Relaxed structures: I4/mmm TiAl3(001) on Fm-3m TiC(100)

8 cells of TiAl3(001) on 13 of TiC(100), with [1-10] along [015]; the film is strained by +2.2% and +2.2% in the plane and −0.9% along its normal. The learned potential PET-MAD placed the film on the substrate, for up to three pairs of terminations. DFT then relaxed up to 6 Å on each side of the interface, with the rest of the substrate held and the rest of the film rigid, and the same atoms of each slab alone.

The interface (72 Al, 78 C and 102 Ti atoms), relaxed in r2SCAN+rVV10:
252
Lattice="-9.1767 -6.1178 0 6.1178 -9.1767 0 0 0 38.4" pbc="T T F"
C -3.06 -12.236 7.458
C -0.001 -12.236 7.458
C -6.119 -9.177 7.458
C -3.06 -9.177 7.458
C -0.001 -9.177 7.458
C 3.058 -9.177 7.458
C -6.119 -6.118 7.458
C -3.06 -6.118 7.458
C -0.001 -6.118 7.458
C 3.058 -6.118 7.458
C -3.06 -3.059 7.458
C -0.001 -3.059 7.458
C -0.001 0 7.458
Ti -1.531 -13.764 7.559
Ti -4.59 -10.706 7.559
Ti -1.531 -10.706 7.559
Ti 1.528 -10.706 7.559
Ti -7.649 -7.647 7.559
Ti -4.59 -7.647 7.559
Ti -1.531 -7.647 7.559
Ti 1.528 -7.647 7.559
Ti 4.587 -7.647 7.559
Ti -4.59 -4.588 7.559
Ti -1.531 -4.588 7.559
Ti 1.528 -4.588 7.559
Ti -1.531 -1.529 7.559
C -1.531 -13.766 9.632
Ti -3.06 -12.234 9.648
Ti -0.001 -12.234 9.648
C -4.59 -10.707 9.632
C -1.531 -10.707 9.632
C 1.528 -10.707 9.632
Ti -6.119 -9.175 9.648
Ti -3.06 -9.175 9.648
Ti -0.001 -9.175 9.648
Ti 3.058 -9.175 9.648
Ti 6.117 -9.175 9.648
C -7.649 -7.648 9.632
C -4.59 -7.648 9.632
C -1.531 -7.648 9.632
C 1.528 -7.648 9.632
C 4.587 -7.648 9.632
Ti -6.119 -6.116 9.648
Ti -3.06 -6.116 9.648
Ti -0.001 -6.116 9.648
Ti 3.058 -6.116 9.648
C -4.59 -4.589 9.632
C -1.531 -4.589 9.632
C 1.528 -4.589 9.632
Ti -3.06 -3.057 9.648
Ti -0.001 -3.057 9.648
C -1.531 -1.53 9.632
Ti -1.53 -13.763 11.793
C -3.059 -12.236 11.785
C 0 -12.236 11.785
Ti -4.589 -10.704 11.793
Ti -1.531 -10.704 11.793
Ti 1.528 -10.704 11.793
C -6.118 -9.178 11.785
C -3.059 -9.178 11.785
C 0 -9.178 11.785
C 3.058 -9.178 11.785
Ti -7.648 -7.645 11.793
Ti -4.589 -7.645 11.793
Ti -1.531 -7.645 11.793
Ti 1.528 -7.645 11.793
Ti 4.587 -7.645 11.793
C -6.118 -6.119 11.785
C -3.059 -6.119 11.785
C 0 -6.119 11.785
C 3.059 -6.119 11.785
Ti -4.589 -4.586 11.793
Ti -1.53 -4.586 11.793
Ti 1.528 -4.586 11.793
C -3.059 -3.06 11.785
C 0 -3.06 11.785
Ti -1.531 -1.527 11.793
C 0 -0.001 11.785
Ti -3.061 -15.288 13.924
C -1.535 -13.764 13.938
Ti -3.065 -12.239 13.934
Ti -0.005 -12.22 13.93
Ti -6.125 -9.186 13.922
Ti -3.045 -9.172 13.931
Ti 3.04 -9.165 13.938
Ti -6.12 -6.111 13.916
Ti -3.041 -6.105 13.937
Ti 3.046 -6.133 13.945
C -4.583 -4.576 13.949
Ti -3.063 -3.058 13.933
Ti 0.009 -3.077 13.933
C -4.594 -10.708 13.969
C -1.537 -10.696 13.955
C 1.525 -10.695 13.967
Ti -0.01 -9.167 13.958
C -7.641 -7.652 13.954
C 4.579 -7.653 13.955
C -4.582 -7.645 13.956
C -1.528 -7.643 13.971
C 1.526 -7.648 13.979
Ti 0 -6.117 13.965
C -1.525 -4.584 13.96
C 1.53 -4.591 13.964
C -1.531 -1.529 13.97
Ti -1.534 -13.761 16.029
Ti -4.591 -10.713 16.019
Ti -7.626 -7.651 16.039
Ti -4.582 -7.64 15.997
Ti -4.579 -4.576 16.044
Ti -1.525 -1.531 16
C -3.09 -12.246 16.107
C -0.018 -12.22 16.084
Ti -1.556 -10.689 16.091
Ti 1.512 -10.691 16.085
C -6.093 -9.17 16.125
C -3.089 -9.167 16.131
Ti 1.504 -7.653 16.124
Ti 4.575 -7.671 16.095
Ti -1.532 -7.622 16.123
C -6.098 -6.116 16.079
C -3.066 -6.103 16.115
Ti -1.514 -4.568 16.107
Ti 1.547 -4.606 16.105
C -3.061 -3.028 16.138
C 0.009 -3.042 16.12
C 0.011 -0.034 16.109
C -0.016 -9.171 16.178
C 3.057 -9.195 16.154
C 0 -6.114 16.18
C 3.06 -6.124 16.154
Ti -3.086 -12.325 18.149
Ti -0.087 -12.235 18.091
Ti -9.055 -6.136 18.149
Ti -6.09 -6.035 18.1
C -1.503 -13.778 18.19
Ti -3.065 -9.165 18.178
Ti 3.044 -9.195 18.205
Ti -6.09 -9.141 18.166
Ti 3.045 -6.171 18.208
Ti -3.06 -6.034 18.157
Ti 0.055 -3.088 18.154
Ti -3.126 -3.048 18.194
C -1.623 -10.724 18.321
Ti -0.09 -9.191 18.284
C 4.629 -7.729 18.349
Ti -0.016 -6.092 18.294
C 1.586 -4.552 18.346
C -4.609 -4.537 18.304
C -1.536 -4.498 18.334
C 1.536 -7.68 18.432
C -1.593 -7.603 18.392
C 1.493 -10.742 18.478
C -7.573 -7.645 18.5
C -4.552 -10.725 18.829
C -4.571 -7.643 18.793
C -1.424 -1.514 18.986
Al -1.371 -13.566 20.234
Al -4.237 -4.944 20.347
Ti 0.916 -11.457 20.45
Ti -2.455 -10.932 20.352
Al -4.599 -9.195 20.433
Ti 4.996 -8.387 20.378
Ti -2.439 -7.405 20.412
Ti -6.243 -7.124 20.404
Ti 1.859 -4.192 20.408
Ti -1.582 -3.827 20.381
Al 0.286 -1.745 20.43
Ti 1.826 -7.845 20.485
Al -5.083 -12.016 20.615
Al 3.319 -10.431 20.614
Al -0.528 -9.295 21.044
Al -0.076 -5.917 21.052
Al -8.074 -6.1 22.544
Al -3.331 -12.892 22.581
Al -4.31 -7.007 22.58
Al -5.739 -4.611 22.595
Al -3.448 -3.09 22.602
Al -1.015 -11.441 22.656
Al 1.352 -9.884 22.733
Al -2.66 -9.17 22.679
Al -6.653 -8.468 22.652
Al 3.51 -8.26 22.699
Al 1.959 -6.032 22.735
Al -2.091 -5.419 22.668
Al 0.249 -3.803 22.692
Al -1.187 -1.48 22.725
Al -4.967 -10.618 22.8
Al -0.355 -7.616 22.928
Ti -1.486 -13.358 24.703
Al 0.801 -11.833 24.743
Al 5.376 -8.719 24.738
Al -6.157 -6.513 24.705
Ti -3.871 -4.99 24.735
Al -3.012 -11.065 24.754
Ti 3.092 -10.282 24.78
Ti -0.73 -9.533 24.792
Ti -4.607 -8.789 24.763
Al 1.584 -7.984 24.816
Al -2.34 -7.258 24.786
Ti 3.851 -6.431 24.781
Ti -0.029 -5.713 24.797
Al 2.247 -4.162 24.784
Al -1.58 -3.445 24.76
Ti 0.704 -1.88 24.755
Al -3.441 -12.974 26.873
Al -1.149 -11.445 26.872
Al -4.972 -10.681 26.872
Al 1.147 -9.915 26.873
Al -2.676 -9.151 26.873
Al -6.5 -8.386 26.873
Al 3.44 -8.386 26.872
Al -0.384 -7.622 26.872
Al -4.208 -6.857 26.872
Al -8.031 -6.092 26.872
Al 1.912 -6.092 26.873
Al -1.911 -5.327 26.873
Al -5.735 -4.562 26.873
Al 0.381 -3.798 26.872
Al -3.443 -3.033 26.872
Al -1.147 -1.503 26.873
Al -1.532 -13.356 28.933
Al 3.056 -10.297 28.933
Al -0.768 -9.533 28.933
Al -4.591 -8.768 28.933
Al 3.821 -6.474 28.933
Al -0.003 -5.709 28.933
Al -3.827 -4.944 28.933
Al 0.762 -1.885 28.933
Ti 0.762 -11.828 29.006
Ti -3.061 -11.063 29.006
Ti 5.351 -8.769 29.006
Ti 1.527 -8.004 29.006
Ti -2.297 -7.239 29.006
Ti -6.12 -6.475 29.006
Ti 2.292 -4.181 29.006
Ti -1.532 -3.416 29.006
Al -3.443 -12.975 31.003
Al -1.153 -11.443 31.003
Al -4.976 -10.678 31.003
Al 1.146 -9.916 31.003
Al -2.678 -9.151 31.003
Al -6.502 -8.386 31.003
Al 3.436 -8.384 31.003
Al -0.388 -7.619 31.003
Al -4.212 -6.855 31.003
Al -8.035 -6.09 31.003
Al 1.91 -6.092 31.003
Al -1.913 -5.327 31.003
Al -5.737 -4.563 31.003
Al 0.377 -3.796 31.003
Al -3.447 -3.031 31.003
Al -1.149 -1.504 31.003

The strained slab of I4/mmm TiAl3(001) alone (72 Al and 24 Ti atoms), relaxed in r2SCAN+rVV10:
96
Lattice="-9.1767 -6.1178 0 6.1178 -9.1767 0 0 0 24" pbc="T T F"
Al -1.535 -13.342 6.763
Ti 0.759 -11.812 6.821
Ti -3.065 -11.048 6.821
Al 3.053 -10.283 6.763
Al -0.771 -9.518 6.763
Al -4.594 -8.753 6.763
Ti 5.347 -8.753 6.821
Ti 1.524 -7.989 6.821
Ti -2.3 -7.224 6.821
Ti -6.124 -6.459 6.821
Al 3.818 -6.459 6.763
Al -0.006 -5.694 6.763
Al -3.83 -4.93 6.763
Ti 2.288 -4.165 6.821
Ti -1.535 -3.4 6.821
Al 0.759 -1.871 6.763
Al -3.447 -12.959 8.897
Al -1.153 -11.43 8.897
Al -4.977 -10.665 8.897
Al 1.141 -9.9 8.897
Al -2.683 -9.136 8.897
Al -6.506 -8.371 8.897
Al 3.435 -8.371 8.897
Al -0.388 -7.606 8.897
Al -4.212 -6.841 8.897
Al -8.036 -6.077 8.897
Al 1.906 -6.077 8.897
Al -1.918 -5.312 8.897
Al -5.741 -4.547 8.897
Al 0.376 -3.783 8.897
Al -3.447 -3.018 8.897
Al -1.153 -1.488 8.897
Ti -1.535 -13.342 11.039
Al 0.759 -11.812 10.976
Al -3.065 -11.047 10.976
Ti 3.053 -10.283 11.039
Ti -0.77 -9.518 11.039
Ti -4.594 -8.753 11.039
Al 5.347 -8.753 10.976
Al 1.524 -7.989 10.976
Al -2.3 -7.224 10.976
Al -6.124 -6.459 10.976
Ti 3.818 -6.459 11.039
Ti -0.006 -5.694 11.039
Ti -3.829 -4.93 11.039
Al 2.288 -4.165 10.976
Al -1.535 -3.4 10.976
Ti 0.759 -1.871 11.039
Al -3.446 -12.959 13.127
Al -1.153 -11.43 13.126
Al -4.977 -10.665 13.126
Al 1.143 -9.9 13.127
Al -2.681 -9.135 13.127
Al -6.505 -8.37 13.127
Al 3.435 -8.371 13.126
Al -0.389 -7.606 13.126
Al -4.212 -6.842 13.126
Al -8.036 -6.077 13.126
Al 1.907 -6.076 13.127
Al -1.916 -5.312 13.127
Al -5.74 -4.547 13.127
Al 0.376 -3.783 13.126
Al -3.448 -3.018 13.126
Al -1.151 -1.488 13.127
Al -1.537 -13.341 15.187
Al 3.051 -10.282 15.187
Al -0.772 -9.517 15.187
Al -4.596 -8.752 15.187
Al 3.816 -6.458 15.187
Al -0.008 -5.694 15.187
Al -3.831 -4.929 15.187
Al 0.757 -1.87 15.187
Ti 0.757 -11.812 15.26
Ti -3.066 -11.048 15.26
Ti 5.346 -8.754 15.26
Ti 1.522 -7.989 15.26
Ti -2.301 -7.224 15.26
Ti -6.125 -6.459 15.26
Ti 2.287 -4.165 15.26
Ti -1.537 -3.401 15.26
Al -3.448 -12.959 17.258
Al -1.157 -11.428 17.258
Al -4.981 -10.663 17.258
Al 1.141 -9.9 17.258
Al -2.683 -9.135 17.258
Al -6.506 -8.371 17.258
Al 3.431 -8.369 17.258
Al -0.393 -7.604 17.258
Al -4.216 -6.839 17.258
Al -8.04 -6.074 17.258
Al 1.906 -6.076 17.258
Al -1.918 -5.312 17.258
Al -5.742 -4.547 17.258
Al 0.372 -3.78 17.258
Al -3.452 -3.015 17.258
Al -1.153 -1.488 17.258

The interface (72 Al, 78 C and 102 Ti atoms), relaxed in r2SCAN+rVV10:
252
Lattice="-9.1767 -6.1178 0 6.1178 -9.1767 0 0 0 38.4" pbc="T T F"
C -3.06 -12.236 7.464
C -0.001 -12.236 7.464
C -6.119 -9.177 7.464
C -3.06 -9.177 7.464
C -0.001 -9.177 7.464
C 3.058 -9.177 7.464
C -6.119 -6.118 7.464
C -3.06 -6.118 7.464
C -0.001 -6.118 7.464
C 3.058 -6.118 7.464
C -3.06 -3.059 7.464
C -0.001 -3.059 7.464
C -0.001 0 7.464
Ti -1.531 -13.764 7.565
Ti -4.59 -10.706 7.565
Ti -1.531 -10.706 7.565
Ti 1.528 -10.706 7.565
Ti -7.649 -7.647 7.565
Ti -4.59 -7.647 7.565
Ti -1.531 -7.647 7.565
Ti 1.528 -7.647 7.565
Ti 4.587 -7.647 7.565
Ti -4.59 -4.588 7.565
Ti -1.531 -4.588 7.565
Ti 1.528 -4.588 7.565
Ti -1.531 -1.529 7.565
C -1.531 -13.766 9.638
C -4.59 -10.707 9.638
C -1.531 -10.707 9.638
C 1.528 -10.707 9.638
C -7.649 -7.648 9.638
C -4.59 -7.648 9.638
C -1.531 -7.648 9.638
C 1.528 -7.648 9.638
C 4.587 -7.648 9.638
C -4.59 -4.589 9.638
C -1.531 -4.589 9.638
C 1.528 -4.589 9.638
C -1.531 -1.53 9.638
Ti -3.06 -12.234 9.654
Ti -0.001 -12.234 9.654
Ti -6.119 -9.175 9.654
Ti -3.06 -9.175 9.654
Ti -0.001 -9.175 9.654
Ti 3.058 -9.175 9.654
Ti 6.117 -9.175 9.654
Ti -6.119 -6.116 9.654
Ti -3.06 -6.116 9.654
Ti -0.001 -6.116 9.654
Ti 3.058 -6.116 9.654
Ti -3.06 -3.057 9.654
Ti -0.001 -3.057 9.654
Ti -1.53 -13.763 11.799
C -3.059 -12.236 11.791
C 0 -12.236 11.791
Ti -4.589 -10.704 11.799
Ti -1.531 -10.704 11.799
Ti 1.528 -10.704 11.799
C -6.118 -9.178 11.791
C -3.059 -9.178 11.791
C 0 -9.178 11.791
C 3.058 -9.178 11.791
Ti -7.648 -7.645 11.799
Ti -4.589 -7.645 11.799
Ti -1.531 -7.645 11.799
Ti 1.528 -7.645 11.799
Ti 4.587 -7.645 11.799
C -6.118 -6.119 11.791
C -3.059 -6.119 11.791
C 0 -6.119 11.791
C 3.059 -6.119 11.791
Ti -4.589 -4.586 11.799
Ti -1.53 -4.586 11.799
Ti 1.528 -4.586 11.799
C -3.059 -3.06 11.791
C 0 -3.06 11.791
Ti -1.531 -1.527 11.799
C 0 -0.001 11.791
Ti -3.059 -12.236 13.945
Ti -0.002 -12.235 13.945
Ti -6.119 -9.177 13.938
Ti -3.059 -9.175 13.939
Ti 0.002 -9.178 13.94
Ti 3.057 -9.176 13.939
Ti -6.118 -6.116 13.945
Ti -3.061 -6.12 13.94
Ti -0.001 -6.117 13.942
Ti 3.06 -6.114 13.939
Ti -3.059 -3.058 13.939
Ti -0.004 -3.057 13.939
Ti 0 0.001 13.945
C -1.53 -13.764 13.978
C -4.591 -10.705 13.966
C -1.531 -10.708 13.971
C 1.529 -10.703 13.966
C -1.533 -7.65 13.958
C -7.647 -7.644 13.972
C -4.587 -7.646 13.966
C 1.533 -7.649 13.957
C 4.59 -7.647 13.971
C -4.592 -4.587 13.972
C -1.534 -4.585 13.958
C 1.531 -4.583 13.957
C -1.531 -1.53 13.967
Ti -1.53 -13.766 16.077
C -3.057 -12.241 16.136
C -0.006 -12.239 16.137
Ti -4.587 -10.706 16.079
Ti -1.533 -10.718 16.074
Ti 1.528 -10.707 16.081
C -6.119 -9.163 16.138
C -3.059 -9.188 16.14
C -0.004 -9.184 16.124
C 3.07 -9.176 16.139
Ti -1.525 -7.657 16.07
Ti -7.645 -7.634 16.071
Ti -4.591 -7.645 16.08
Ti 1.539 -7.64 16.07
Ti 4.6 -7.649 16.074
C -9.172 -6.115 16.138
C -6.122 -6.113 16.138
C -3.068 -6.114 16.125
C -0.002 -6.117 16.093
C 3.066 -6.119 16.125
Ti -4.602 -4.585 16.074
Ti -1.541 -4.593 16.07
Ti 1.522 -4.577 16.07
C -3.072 -3.059 16.14
C 0.002 -3.05 16.126
Ti -1.53 -1.527 16.081
Ti -0.001 -9.169 18.145
Ti -3.054 -6.117 18.146
Ti -0.002 -6.117 18.126
Ti 3.053 -6.116 18.145
Ti -0.002 -3.064 18.147
Ti -3.07 -12.219 18.175
Ti 0.014 -12.224 18.177
Ti -6.117 -9.184 18.177
Ti -3.059 -9.169 18.182
Ti 3.05 -9.176 18.181
Ti 6.099 -9.187 18.179
Ti -6.107 -6.134 18.181
Ti -3.054 -3.058 18.181
C -4.622 -10.725 18.337
C 1.506 -10.672 18.34
C -1.51 -7.663 18.278
C -4.556 -7.624 18.341
C 1.546 -7.626 18.274
C -1.549 -4.607 18.279
C 1.508 -4.569 18.275
C -1.51 -1.56 18.34
C -1.529 -13.769 18.537
C -1.538 -10.732 18.458
C 4.613 -7.652 18.462
C -7.64 -7.625 18.484
C -4.615 -4.58 18.469
Al -1.046 -7.698 20.278
Al 1.578 -7.163 20.271
Al -1.592 -5.062 20.279
Al 1.05 -4.534 20.271
Al -3.572 -13.592 20.404
Al -1.387 -11.721 20.402
Al -4.918 -10.952 20.358
Al 1.245 -10.373 20.361
Al -4.272 -7.354 20.364
Al -7.813 -6.562 20.408
Al -5.637 -4.724 20.403
Al -1.258 -1.835 20.362
Al 3.408 -8.877 20.85
Al -6.434 -8.781 20.827
Al -3.427 -3.332 20.847
Al -2.779 -9.515 20.853
Ti 0.672 -12.158 22.445
Ti -3.132 -11.532 22.446
Ti 5.423 -9.213 22.447
Ti -6.071 -6.778 22.443
Al -0.004 -6.097 22.43
Ti 1.422 -8.468 22.542
Ti -2.376 -7.527 22.539
Ti 2.357 -4.652 22.542
Ti -1.445 -3.732 22.542
Al -1.542 -13.742 22.552
Al -0.873 -9.897 22.617
Al 3.781 -6.956 22.608
Al -3.811 -5.237 22.616
Al 0.847 -2.296 22.612
Al 3.047 -10.688 22.775
Al -4.603 -9.15 22.764
Al -3.449 -13.393 24.631
Al -1.193 -11.837 24.633
Al -0.418 -7.986 24.628
Al -8.009 -6.471 24.632
Al 1.879 -6.5 24.628
Al -1.901 -5.689 24.628
Al -5.754 -4.916 24.632
Al 0.395 -4.205 24.627
Al -4.979 -11.099 24.658
Al 1.101 -10.307 24.66
Al -2.683 -9.527 24.689
Al -6.519 -8.78 24.689
Al 3.42 -8.764 24.69
Al -4.221 -7.209 24.658
Al -3.444 -3.428 24.691
Al -1.124 -1.886 24.66
Ti -1.542 -13.742 26.73
Ti 3.047 -10.684 26.73
Ti -0.777 -9.919 26.73
Ti -4.6 -9.154 26.73
Ti 3.812 -6.86 26.73
Ti -0.012 -6.095 26.73
Ti -3.836 -5.33 26.73
Ti 0.753 -2.272 26.73
Al 0.752 -12.213 26.794
Al -3.072 -11.449 26.794
Al 5.34 -9.155 26.794
Al 1.517 -8.39 26.794
Al -2.307 -7.625 26.794
Al -6.131 -6.86 26.794
Al 2.281 -4.566 26.794
Al -1.542 -3.801 26.794
Al -3.453 -13.361 28.919
Al -1.16 -11.832 28.919
Al -4.984 -11.067 28.919
Al 1.135 -10.302 28.919
Al -2.689 -9.537 28.919
Al -6.512 -8.773 28.919
Al 3.428 -8.773 28.919
Al -0.395 -8.008 28.919
Al -4.219 -7.243 28.919
Al -8.043 -6.478 28.919
Al 1.9 -6.479 28.919
Al -1.924 -5.714 28.919
Al -5.747 -4.949 28.919
Al 0.369 -4.184 28.919
Al -3.454 -3.42 28.919
Al -1.159 -1.89 28.919
Ti 0.749 -12.218 30.946
Ti -3.075 -11.453 30.946
Ti 5.337 -9.159 30.946
Ti 1.514 -8.394 30.946
Ti -2.31 -7.629 30.946
Ti -6.134 -6.865 30.946
Ti 2.278 -4.57 30.946
Ti -1.545 -3.806 30.946
Al -1.543 -13.748 31.045
Al 3.045 -10.689 31.045
Al -0.778 -9.924 31.045
Al -4.602 -9.159 31.045
Al 3.81 -6.865 31.045
Al -0.014 -6.101 31.045
Al -3.837 -5.336 31.045
Al 0.751 -2.277 31.045

The strained slab of I4/mmm TiAl3(001) alone (72 Al and 24 Ti atoms), relaxed in r2SCAN+rVV10:
96
Lattice="-9.1767 -6.1178 0 6.1178 -9.1767 0 0 0 24" pbc="T T F"
Al -3.458 -13.352 6.753
Al -1.165 -11.822 6.753
Al -4.988 -11.057 6.753
Al 1.13 -10.293 6.753
Al -2.694 -9.528 6.753
Al -6.517 -8.763 6.753
Al 3.424 -8.763 6.753
Al -0.4 -7.998 6.753
Al -4.224 -7.233 6.753
Al -8.047 -6.469 6.753
Al 1.895 -6.469 6.753
Al -1.929 -5.704 6.753
Al -5.753 -4.939 6.753
Al 0.365 -4.174 6.753
Al -3.459 -3.41 6.753
Al -1.164 -1.881 6.753
Ti 0.747 -12.204 8.713
Ti -3.077 -11.439 8.713
Ti 5.336 -9.145 8.713
Ti 1.512 -8.38 8.713
Ti -2.312 -7.615 8.713
Ti -6.135 -6.851 8.713
Ti 2.276 -4.556 8.713
Ti -1.547 -3.792 8.713
Al -1.547 -13.733 8.835
Al 3.041 -10.674 8.835
Al -0.782 -9.909 8.835
Al -4.606 -9.145 8.835
Al 3.806 -6.851 8.835
Al -0.017 -6.086 8.835
Al -3.841 -5.321 8.835
Al 0.747 -2.262 8.835
Al -3.459 -13.35 10.859
Al -1.165 -11.82 10.859
Al -4.988 -11.055 10.858
Al 1.129 -10.291 10.858
Al -2.695 -9.527 10.859
Al -6.518 -8.762 10.859
Al 3.424 -8.761 10.859
Al -0.4 -7.996 10.859
Al -4.224 -7.231 10.859
Al -8.047 -6.467 10.858
Al 1.894 -6.468 10.859
Al -1.93 -5.703 10.859
Al -5.753 -4.938 10.859
Al 0.365 -4.173 10.858
Al -3.459 -3.408 10.858
Al -1.165 -1.879 10.859
Ti -1.547 -13.73 12.943
Ti 3.041 -10.672 12.943
Ti -0.782 -9.907 12.943
Ti -4.606 -9.142 12.943
Ti 3.806 -6.848 12.943
Ti -0.018 -6.083 12.943
Ti -3.841 -5.319 12.943
Ti 0.747 -2.26 12.943
Al 0.746 -12.201 13.007
Al -3.077 -11.437 13.007
Al 5.335 -9.143 13.007
Al 1.511 -8.378 13.007
Al -2.313 -7.613 13.007
Al -6.136 -6.848 13.007
Al 2.276 -4.554 13.007
Al -1.548 -3.789 13.007
Al -3.459 -13.349 15.132
Al -1.166 -11.82 15.132
Al -4.989 -11.055 15.132
Al 1.129 -10.29 15.132
Al -2.694 -9.526 15.132
Al -6.518 -8.761 15.132
Al 3.423 -8.761 15.132
Al -0.401 -7.996 15.132
Al -4.225 -7.231 15.132
Al -8.048 -6.467 15.132
Al 1.894 -6.467 15.132
Al -1.929 -5.702 15.132
Al -5.753 -4.937 15.132
Al 0.364 -4.172 15.132
Al -3.46 -3.408 15.132
Al -1.165 -1.878 15.132
Ti 0.743 -12.206 17.159
Ti -3.08 -11.441 17.159
Ti 5.332 -9.147 17.159
Ti 1.508 -8.382 17.159
Ti -2.316 -7.617 17.159
Ti -6.139 -6.853 17.159
Ti 2.273 -4.559 17.159
Ti -1.551 -3.794 17.159
Al -1.549 -13.736 17.258
Al 3.04 -10.677 17.258
Al -0.784 -9.912 17.258
Al -4.608 -9.148 17.258
Al 3.804 -6.853 17.258
Al -0.019 -6.089 17.258
Al -3.843 -5.324 17.258
Al 0.745 -2.265 17.258
